Relaxed structures from a DFT study of Mn on Ga's site at the threading mixed (a+c) dislocation in GaN (P63mc)

They can include metastable forms and reference structures, such as a clean host or a free molecule. Learned potentials proposed many of the starting structures, and made any amorphous part.

The defect in the dipole's cell (Ga335MnN336, charge +2, net moment 2 μB), relaxed in r2SCAN:
672
Lattice="19.2073 -19.3712 2.4399 18.9034 19.3712 -3.2153 0 0 10.3674" pbc="T T T"
N 16.965 11.985 -1.855
N 21.711 9.221 -1.776
N 20.173 11.986 -1.755
N 23.337 12.002 -1.796
N 15.491 14.83 -1.793
N 18.731 14.767 -1.653
N 21.921 14.767 -1.637
Ga 28.034 7.474 -1.514
Ga 13.696 10.119 -1.528
Ga 15.301 7.269 -1.371
Ga 26.446 10.18 -1.378
N 20.62 17.538 -1.432
N 17.441 17.568 -1.444
Ga 16.902 10.105 -1.264
Ga 15.362 12.928 -1.294
Ga 24.907 7.44 -1.205
Ga 23.297 10.169 -1.182
Ga 24.937 12.927 -1.19
Ga 26.612 4.737 -1.131
Ga 18.549 7.346 -1.136
Ga 21.753 7.397 -1.085
Ga 20.117 10.135 -1.146
Ga 18.583 12.895 -1.12
Ga 21.777 12.912 -1.089
Ga 17.168 15.692 -0.991
Ga 20.332 4.616 -0.911
Ga 23.498 4.669 -0.939
Ga 20.364 15.673 -0.935
Ga 28.588 2.107 -0.785
Ga 25.428 1.966 -0.693
Ga 19.08 18.45 -0.712
Ga 35.325 0.966 -0.628
Ga 32.168 1.273 -0.601
Ga 19.142 1.823 -0.621
Ga 22.295 1.876 -0.631
Ga 27.294 -0.676 -0.356
N 32.597 4.826 -0.395
Ga 21.064 -0.922 -0.292
Ga 24.218 -0.871 -0.324
N 7.074 4.639 -0.274
Ga 12.851 0.536 -0.125
Ga 34.168 3.788 -0.115
N 10.352 4.569 -0.104
Ga 26.251 -3.608 0.047
Ga 9.88 0.841 0.032
Ga 6.726 0.913 0.04
N 8.86 7.39 -0.05
Ga 3.56 0.92 0.051
N 10.526 10.193 0.124
N 31.423 -4.49 0.196
N 12.12 7.311 0.234
Ga 16.8 -3.796 0.315
Ga 5.438 3.694 0.267
Ga 8.65 3.66 0.337
N 29.528 4.848 0.254
Ga 28.024 -6.426 0.394
N 13.722 4.396 0.412
N 27.966 7.498 0.426
N 13.728 10.157 0.443
Ga 29.63 -3.933 0.489
Ga 7.206 6.463 0.464
Ga 11.927 3.566 0.564
N 15.332 7.27 0.601
N 26.399 10.2 0.566
N 12.207 -4.761 0.72
Ga 31.196 4.249 0.67
Ga 10.426 6.401 0.653
N 24.886 7.43 0.741
N 16.918 10.116 0.701
N 15.377 12.957 0.671
Ga 15.403 -6.578 0.829
Ga 31.335 -6.409 0.787
N 26.587 4.707 0.81
N 18.566 7.328 0.827
N 20.113 10.138 0.811
N 23.274 10.176 0.768
N 18.572 12.917 0.839
N 24.89 12.957 0.759
N 10.644 -7.424 0.876
N 17.132 4.498 0.931
Ga 29.592 6.662 0.879
N 21.757 7.38 0.868
Ga 12.086 9.183 0.888
N 21.747 12.934 0.864
N 33.47 -1.661 0.991
N 20.365 4.582 1.048
N 23.523 4.63 1.012
Ga 13.676 6.274 1.029
N 17.13 15.723 0.969
N 20.319 15.707 1.02
N 30.361 -0.931 1.144
Ga 28.011 9.305 1.055
Ga 13.714 12.02 1.106
N 7.549 -7.375 1.228
Ga 13.85 -4.052 1.18
N 28.717 2.041 1.167
Ga 15.287 9.154 1.204
N 19.026 18.492 1.242
Ga 12.278 -6.571 1.328
N 9.224 -4.656 1.26
Ga 33.163 -3.551 1.286
N 35.337 1.02 1.328
N 32.183 1.325 1.338
N 19.178 1.778 1.338
N 22.347 1.837 1.327
N 25.523 1.886 1.266
Ga 26.492 6.557 1.31
Ga 24.874 9.265 1.337
N 16.018 1.632 1.354
Ga 28.179 3.872 1.399
Ga 16.957 6.39 1.41
Ga 18.515 9.194 1.41
Ga 16.945 11.969 1.363
Ga 23.339 12.002 1.438
Ga 15.466 14.781 1.422
Ga 10.691 -9.221 1.492
N 6.157 -4.598 1.49
Ga 23.366 6.491 1.518
Ga 21.716 9.231 1.455
Ga 20.161 11.978 1.472
N 11.201 -1.979 1.56
N 24.265 -0.917 1.63
N 27.41 -0.843 1.581
Ga 15.605 3.503 1.589
Ga 20.19 6.451 1.55
Ga 18.709 14.742 1.569
Ga 21.903 14.751 1.593
N 8.053 -1.842 1.68
N 14.768 -1.368 1.702
N 17.915 -1.059 1.723
N 21.098 -0.963 1.664
Ga 35.139 -0.866 1.743
Ga 18.811 3.65 1.746
Ga 25.129 3.75 1.682
Ga 9.163 -6.492 1.773
Ga 10.83 -3.816 1.844
N 4.888 -1.826 1.757
Ga 32.084 -0.572 1.835
N 12.836 0.57 1.804
Ga 21.995 3.704 1.769
N 34.125 3.849 1.818
Ga 17.421 17.529 1.784
Ga 20.596 17.514 1.796
N 19.889 -3.748 2.023
N 23.054 -3.706 1.953
N 26.277 -3.666 2.006
N 3.584 0.946 2.006
N 6.751 0.944 1.994
N 9.895 0.886 1.984
Ga 23.98 0.962 2.044
Ga 27.196 1.066 1.987
N 23.062 -14.724 2.127
Ga 7.765 -3.701 2.129
Ga 17.675 0.828 2.105
Ga 20.813 0.913 2.079
Ga 30.479 1.931 2.127
Ga 33.851 1.996 2.13
N 19.891 -14.721 2.192
N 21.633 -6.482 2.195
N 24.829 -6.452 2.189
Ga 14.657 0.575 2.25
N 5.463 3.722 2.224
N 21.628 -11.978 2.273
N 24.825 -11.969 2.26
N 23.274 -9.22 2.27
N 26.489 -9.203 2.337
N 16.781 -3.88 2.252
Ga 4.629 -3.685 2.251
N 29.558 -3.66 2.336
Ga 29.012 -1.752 2.314
N 8.681 3.7 2.299
N 16.774 -14.66 2.385
N 18.473 -11.966 2.43
N 20.097 -9.243 2.361
N 18.482 -6.533 2.372
N 28.061 -6.419 2.354
Ga 19.563 -1.882 2.44
Ga 22.725 -1.833 2.386
Ga 25.885 -1.779 2.373
Ga 12.88 -1.399 2.405
Ga 9.704 -1 2.384
Ga 6.517 -0.927 2.45
N 7.229 6.488 2.423
Ga 19.597 -18.453 2.524
Ga 16.397 -2.034 2.531
Ga 3.342 -0.921 2.488
N 11.96 3.596 2.523
N 31.044 3.812 2.479
N 16.944 -9.247 2.615
N 10.461 6.427 2.619
Ga 21.47 -15.684 2.725
N 15.347 -11.916 2.742
Ga 21.502 -4.618 2.694
Ga 24.677 -4.577 2.681
Ga 11.564 1.696 2.717
Ga 2.04 1.848 2.734
Ga 8.382 1.817 2.728
Ga 5.208 1.852 2.713
Ga 18.334 -15.676 2.838
N 15.346 -6.554 2.768
N 31.356 -6.333 2.751
N 29.541 6.565 2.816
Ga 20.062 -12.917 2.942
Ga 23.219 -12.909 2.858
Ga 21.698 -10.151 2.943
Ga 24.871 -10.131 2.924
Ga 23.241 -7.368 2.854
Ga 26.435 -7.345 2.927
Ga 18.397 -4.678 2.858
Ga 27.898 -4.545 2.869
Ga 7.096 4.611 2.948
Ga 32.693 4.689 2.878
N 12.116 9.19 2.86
N 13.791 -9.228 3.005
Ga 20.094 -7.406 2.953
N 13.732 -3.775 2.999
N 13.734 6.291 3.007
N 27.967 9.263 2.995
Ga 18.555 -10.157 3.117
Ga 28.082 -10.128 3.056
Ga 10.357 4.524 3.109
N 13.721 12.052 3.076
Ga 16.942 -12.879 3.174
N 12.207 -11.877 3.197
Ga 16.974 -7.429 3.232
Ga 29.682 -7.303 3.18
N 33.115 -3.548 3.227
Ga 8.848 7.37 3.167
N 15.311 9.162 3.174
N 12.216 -6.518 3.267
Ga 15.322 -4.713 3.326
N 28.099 3.763 3.343
N 26.446 6.502 3.254
N 24.849 9.244 3.283
Ga 10.489 10.176 3.336
N 16.956 11.99 3.33
Ga 15.422 -10.12 3.442
N 10.635 -9.193 3.433
Ga 31.384 -4.474 3.412
N 16.98 6.374 3.375
Ga 12.079 7.283 3.444
N 18.526 9.193 3.371
N 21.71 9.22 3.408
N 20.169 11.987 3.429
N 23.335 12.003 3.388
N 15.471 14.835 3.391
N 15.54 3.516 3.526
Ga 29.667 4.802 3.529
N 20.18 6.428 3.507
N 23.336 6.457 3.467
N 18.723 14.768 3.531
N 21.918 14.768 3.547
Ga 13.851 -12.75 3.588
N 25.068 3.696 3.626
Ga 13.756 4.407 3.647
Ga 13.843 -7.429 3.665
N 9.102 -6.453 3.716
N 35.084 -0.824 3.695
N 18.77 3.619 3.704
N 21.947 3.659 3.722
Ga 28.029 7.479 3.674
Ga 13.682 10.141 3.651
N 17.435 17.568 3.744
N 10.735 -3.734 3.779
N 32.049 -0.577 3.757
Ga 15.297 7.276 3.811
Ga 26.444 10.182 3.807
N 20.617 17.538 3.753
Ga 12.268 -10.079 3.862
N 27.085 1.004 3.931
Ga 16.897 10.109 3.919
Ga 15.346 12.934 3.884
Ga 12.353 -4.716 3.966
N 20.757 0.862 4.032
N 23.909 0.904 3.998
N 30.302 1.408 3.956
Ga 18.547 7.347 4.047
Ga 24.905 7.441 3.979
Ga 20.115 10.135 4.038
Ga 23.296 10.169 4.002
Ga 24.936 12.927 3.994
Ga 10.709 -7.398 4.121
N 7.697 -3.652 4.075
N 17.626 0.787 4.054
N 33.83 2.083 4.077
Ga 17.083 4.549 4.143
Ga 26.607 4.739 4.056
Ga 21.752 7.396 4.098
Ga 18.577 12.897 4.063
Ga 21.774 12.913 4.095
N 4.574 -3.646 4.203
N 28.943 -1.723 4.249
Ga 33.439 -1.744 4.194
N 14.619 0.547 4.182
Ga 23.5 4.663 4.244
Ga 17.155 15.693 4.19
Ga 20.36 15.674 4.248
N 22.671 -1.887 4.34
N 25.825 -1.839 4.323
N 12.826 -1.327 4.341
N 9.643 -0.948 4.343
Ga 20.331 4.616 4.272
N 19.511 -1.938 4.395
N 3.285 -0.879 4.442
N 6.456 -0.88 4.405
Ga 28.576 2.113 4.399
N 19.616 -18.422 4.48
Ga 7.572 -7.369 4.47
Ga 9.253 -4.68 4.504
N 16.394 -2.113 4.482
Ga 25.443 1.937 4.481
Ga 19.076 18.451 4.471
N 21.453 -4.66 4.647
N 24.654 -4.611 4.641
Ga 30.287 -0.484 4.605
Ga 35.339 0.967 4.555
Ga 32.219 1.238 4.583
Ga 15.989 1.708 4.576
Ga 19.141 1.823 4.561
Ga 22.297 1.874 4.551
N 21.485 -15.66 4.679
Ga 6.15 -4.612 4.727
N 11.5 1.781 4.675
N 1.986 1.889 4.687
N 5.16 1.893 4.668
N 8.341 1.866 4.684
N 18.331 -15.646 4.787
N 23.228 -12.89 4.812
N 23.227 -7.382 4.809
N 18.32 -4.738 4.803
N 27.912 -4.552 4.813
Ga 11.148 -2.067 4.794
Ga 27.33 -0.772 4.803
N 32.556 4.773 4.805
N 20.05 -12.901 4.892
N 21.684 -10.148 4.894
N 24.881 -10.121 4.881
N 20.05 -7.427 4.901
N 26.452 -7.343 4.889
Ga 8.022 -1.877 4.907
Ga 14.737 -1.285 4.94
Ga 17.886 -0.996 4.945
Ga 21.058 -0.923 4.891
Ga 24.211 -0.877 4.862
N 7.075 4.642 4.91
N 28.108 -10.116 5.022
Ga 4.861 -1.849 4.986
N 16.901 -12.867 5.116
N 18.516 -10.162 5.062
Ga 12.851 0.537 5.058
Ga 34.169 3.783 5.074
N 10.352 4.571 5.08
N 8.861 7.396 5.135
Ga 18.09 -17.508 5.244
N 16.904 -7.467 5.176
N 29.713 -7.294 5.151
Ga 23.012 -3.673 5.18
Ga 26.207 -3.62 5.231
Ga 9.88 0.842 5.216
Ga 3.562 0.921 5.235
Ga 6.727 0.914 5.224
N 15.206 -4.806 5.264
Ga 19.866 -3.709 5.256
N 10.526 10.207 5.308
Ga 19.949 -14.754 5.427
Ga 23.101 -14.751 5.356
N 15.356 -10.159 5.384
Ga 21.626 -6.459 5.427
Ga 24.802 -6.428 5.414
N 31.313 -4.41 5.354
N 12.119 7.316 5.418
N 13.754 -12.852 5.529
Ga 21.658 -11.989 5.507
Ga 24.836 -11.98 5.487
Ga 23.276 -9.214 5.5
Ga 16.797 -3.796 5.5
Ga 29.491 -3.59 5.453
Ga 5.439 3.696 5.451
Ga 8.65 3.661 5.521
N 29.555 4.817 5.461
Ga 16.854 -14.71 5.623
Ga 20.12 -9.236 5.598
Ga 26.473 -9.199 5.561
N 13.768 -7.47 5.605
Ga 18.499 -6.507 5.614
Ga 28.02 -6.393 5.585
N 13.72 4.399 5.595
Ga 7.207 6.466 5.647
N 27.977 7.487 5.611
N 13.726 10.162 5.622
Ga 18.523 -11.985 5.669
Ga 11.926 3.567 5.747
N 12.204 -10.124 5.801
Ga 10.426 6.404 5.836
N 15.33 7.272 5.783
N 26.402 10.196 5.75
Ga 16.986 -9.261 5.858
Ga 31.282 -6.321 5.944
N 12.206 -4.761 5.904
Ga 31.182 4.093 5.909
N 24.887 7.43 5.925
N 16.917 10.118 5.884
N 15.378 12.961 5.853
N 24.891 12.956 5.943
Ga 15.401 -11.966 5.991
Ga 15.401 -6.578 6.014
N 26.591 4.707 5.998
N 18.565 7.329 6.01
N 20.113 10.139 5.995
N 23.275 10.176 5.952
N 18.571 12.919 6.022
N 21.747 12.935 6.048
N 10.644 -7.423 6.06
N 17.131 4.499 6.114
Ga 29.604 6.638 6.064
N 21.756 7.382 6.051
Ga 12.084 9.188 6.07
Ga 13.846 -9.255 6.25
N 33.452 -1.669 6.165
N 20.361 4.583 6.232
N 23.516 4.636 6.193
Ga 13.675 6.275 6.212
Ga 28.015 9.297 6.238
N 17.132 15.727 6.151
N 20.319 15.708 6.204
N 28.642 2.033 6.341
Ga 13.721 12.017 6.278
Ga 12.273 -11.909 6.44
N 7.548 -7.374 6.412
N 9.223 -4.656 6.444
Ga 13.849 -4.051 6.365
Ga 33.111 -3.557 6.428
N 25.484 1.901 6.438
Ga 15.287 9.154 6.385
N 19.016 18.493 6.425
Ga 12.278 -6.57 6.512
N 30.296 -0.473 6.518
N 35.348 1.021 6.515
N 32.248 1.326 6.521
N 16.016 1.632 6.537
N 19.173 1.779 6.521
N 22.334 1.84 6.509
Ga 26.496 6.556 6.494
Ga 24.875 9.265 6.52
Ga 16.946 11.969 6.546
Ga 28.182 3.862 6.592
Ga 16.956 6.391 6.593
Ga 18.515 9.195 6.593
Ga 21.715 9.233 6.638
Ga 23.339 12.002 6.621
Ga 15.479 14.782 6.604
Ga 10.691 -9.221 6.677
N 6.155 -4.598 6.674
N 11.2 -1.979 6.744
N 27.332 -0.795 6.745
Ga 20.189 6.452 6.734
Ga 23.364 6.494 6.701
Ga 20.161 11.979 6.655
N 21.089 -0.963 6.848
N 24.244 -0.911 6.819
Ga 15.605 3.503 6.773
Ga 18.71 14.744 6.753
Ga 21.903 14.752 6.777
N 4.887 -1.826 6.941
N 8.053 -1.843 6.864
N 14.766 -1.369 6.886
N 17.91 -1.06 6.907
Ga 35.127 -0.864 6.917
Ga 18.809 3.65 6.929
Ga 25.121 3.759 6.86
Ga 9.162 -6.491 6.957
Ga 10.83 -3.816 7.028
Ga 32.093 -0.597 7.012
N 12.835 0.569 6.988
Ga 21.991 3.706 6.952
N 34.137 3.86 7.007
Ga 17.409 17.533 6.965
Ga 20.591 17.515 6.979
N 23.045 -3.706 7.138
N 18.033 -17.46 7.196
N 19.884 -3.749 7.207
N 26.248 -3.651 7.193
N 3.585 0.945 7.19
N 6.751 0.943 7.178
N 9.895 0.885 7.167
Ga 23.96 0.966 7.227
Ga 27.125 1.082 7.158
Ga 30.357 1.49 7.173
N 23.063 -14.723 7.311
Ga 7.764 -3.701 7.313
Ga 17.672 0.827 7.289
Ga 20.805 0.913 7.262
Ga 33.859 2.009 7.317
N 19.891 -14.72 7.376
N 24.827 -11.964 7.445
N 21.631 -6.484 7.379
N 24.827 -6.447 7.373
N 16.778 -3.882 7.437
Ga 4.628 -3.685 7.435
N 29.462 -3.449 7.376
Ga 29.011 -1.567 7.363
Ga 14.656 0.574 7.433
N 5.463 3.722 7.408
N 21.627 -11.977 7.457
N 20.095 -9.245 7.545
N 23.274 -9.219 7.454
N 26.493 -9.187 7.523
N 8.681 3.699 7.483
N 16.77 -14.659 7.566
N 18.47 -11.968 7.614
N 18.479 -6.537 7.557
N 28.072 -6.369 7.551
Ga 19.558 -1.883 7.624
Ga 22.715 -1.835 7.569
Ga 25.872 -1.77 7.551
Ga 12.878 -1.398 7.589
Ga 9.703 -1 7.567
Ga 6.516 -0.927 7.633
N 7.23 6.488 7.607
Ga 19.604 -18.453 7.708
Ga 16.395 -2.035 7.716
Ga 3.341 -0.921 7.672
N 11.96 3.595 7.706
N 31.058 3.732 7.73
N 16.938 -9.254 7.8
N 10.462 6.425 7.802
Ga 21.471 -15.683 7.909
N 15.331 -11.936 7.93
N 31.353 -6.304 7.926
Ga 21.498 -4.619 7.878
Ga 24.675 -4.573 7.866
Ga 11.563 1.696 7.901
Ga 2.041 1.848 7.917
Ga 8.382 1.817 7.911
Ga 5.208 1.851 7.897
Ga 18.334 -15.675 8.021
Ga 23.221 -12.906 8.041
Ga 23.242 -7.366 8.037
N 15.344 -6.557 7.952
Ga 18.394 -4.681 8.042
Ga 27.95 -4.455 7.998
Ga 32.674 4.692 8.043
N 29.545 6.558 7.999
N 12.122 9.184 8.043
Ga 20.061 -12.916 8.126
Ga 21.698 -10.15 8.126
Ga 24.875 -10.124 8.106
Ga 20.093 -7.407 8.137
Ga 26.447 -7.319 8.1
Ga 7.096 4.611 8.132
Ga 28.084 -10.12 8.238
N 13.788 -9.233 8.189
N 13.731 -3.777 8.184
N 13.736 6.288 8.19
N 27.969 9.26 8.178
Ga 18.553 -10.159 8.301
Ga 10.357 4.523 8.292
N 13.757 12.018 8.251
Ga 16.938 -12.881 8.359
N 12.203 -11.884 8.378
Ga 16.971 -7.435 8.416
Ga 29.682 -7.284 8.355
N 33.132 -3.536 8.4
N 26.449 6.5 8.437
Ga 8.848 7.368 8.351
N 15.321 9.151 8.357
N 12.216 -6.521 8.451
Ga 15.321 -4.716 8.51
N 28.103 3.75 8.534
N 24.851 9.243 8.467
Ga 10.492 10.162 8.521
Ga 15.414 -10.134 8.625
N 10.637 -9.197 8.618
Ga 31.46 -4.488 8.622
N 16.984 6.37 8.559
Ga 12.081 7.278 8.628
N 18.529 9.191 8.554
N 15.541 3.514 8.71
Ga 29.685 4.776 8.68
N 20.182 6.427 8.69
N 23.336 6.461 8.651
Ga 13.827 -12.791 8.77
Ga 13.842 -7.433 8.849
N 25.063 3.71 8.806
Ga 13.757 4.405 8.831
N 9.103 -6.455 8.899
N 35.053 -0.821 8.873
N 18.771 3.618 8.888
N 21.948 3.661 8.906
Ga 12.267 -10.088 9.047
N 10.735 -3.734 8.963
N 31.989 -0.625 8.988
Ga 12.352 -4.718 9.15
N 27.057 1.057 9.122
N 17.627 0.786 9.238
N 20.758 0.862 9.216
N 23.91 0.911 9.185
N 30.278 1.275 9.154
Ga 10.709 -7.401 9.305
N 7.697 -3.653 9.258
N 28.958 -1.364 9.28
N 33.802 2.074 9.27
Ga 17.085 4.547 9.328
N 4.574 -3.646 9.386
Ga 33.439 -1.766 9.408
N 14.62 0.546 9.366
N 22.683 -1.886 9.525
N 25.864 -1.822 9.514
N 12.827 -1.327 9.525
N 9.643 -0.949 9.527
N 19.517 -1.937 9.58
N 3.282 -0.88 9.626
N 6.455 -0.881 9.589
N 19.62 -18.422 9.664
Ga 7.574 -7.371 9.654
Ga 9.253 -4.681 9.688
N 16.397 -2.113 9.666
N 21.465 -4.656 9.832
N 24.687 -4.598 9.83
Mn 30.316 -0.542 9.813
Ga 15.99 1.707 9.76
N 21.487 -15.659 9.862
Ga 6.15 -4.613 9.91
N 11.5 1.78 9.859
N 1.981 1.888 9.871
N 5.158 1.892 9.851
N 8.34 1.865 9.868
N 18.334 -15.645 9.971
N 23.23 -12.888 9.996
N 23.234 -7.376 9.993
N 18.326 -4.737 9.987
N 28.005 -4.512 9.995
Ga 11.148 -2.067 9.978
N 20.053 -12.9 10.075
N 21.687 -10.145 10.077
N 24.884 -10.118 10.064
N 20.054 -7.424 10.084
N 26.458 -7.337 10.066
Ga 8.022 -1.877 10.091
Ga 14.739 -1.285 10.123
Ga 17.889 -0.997 10.129
N 18.519 -10.159 10.245
N 28.11 -10.117 10.204
Ga 4.859 -1.849 10.169
N 16.906 -12.862 10.3
N 29.732 -7.302 10.333
Ga 18.093 -17.508 10.426
N 16.906 -7.465 10.359
N 15.208 -4.806 10.448
Ga 19.872 -3.708 10.439
Ga 23.027 -3.671 10.363
Ga 23.102 -14.75 10.54
Ga 19.951 -14.753 10.61
N 15.358 -10.155 10.566
Ga 21.63 -6.457 10.611
Ga 24.808 -6.422 10.599
N 13.757 -12.844 10.708
Ga 21.66 -11.987 10.69
Ga 24.836 -11.979 10.67
Ga 23.278 -9.21 10.683
Ga 26.474 -9.202 10.743
Ga 16.86 -14.703 10.808
Ga 20.123 -9.234 10.782
N 13.769 -7.47 10.788
Ga 18.501 -6.505 10.797
Ga 18.527 -11.982 10.853
N 12.205 -10.125 10.986
Ga 16.988 -9.259 11.04
Ga 15.402 -11.964 11.167
Ga 13.847 -9.255 11.433
Ga 12.274 -11.913 11.621
N 18.021 -17.462 12.38
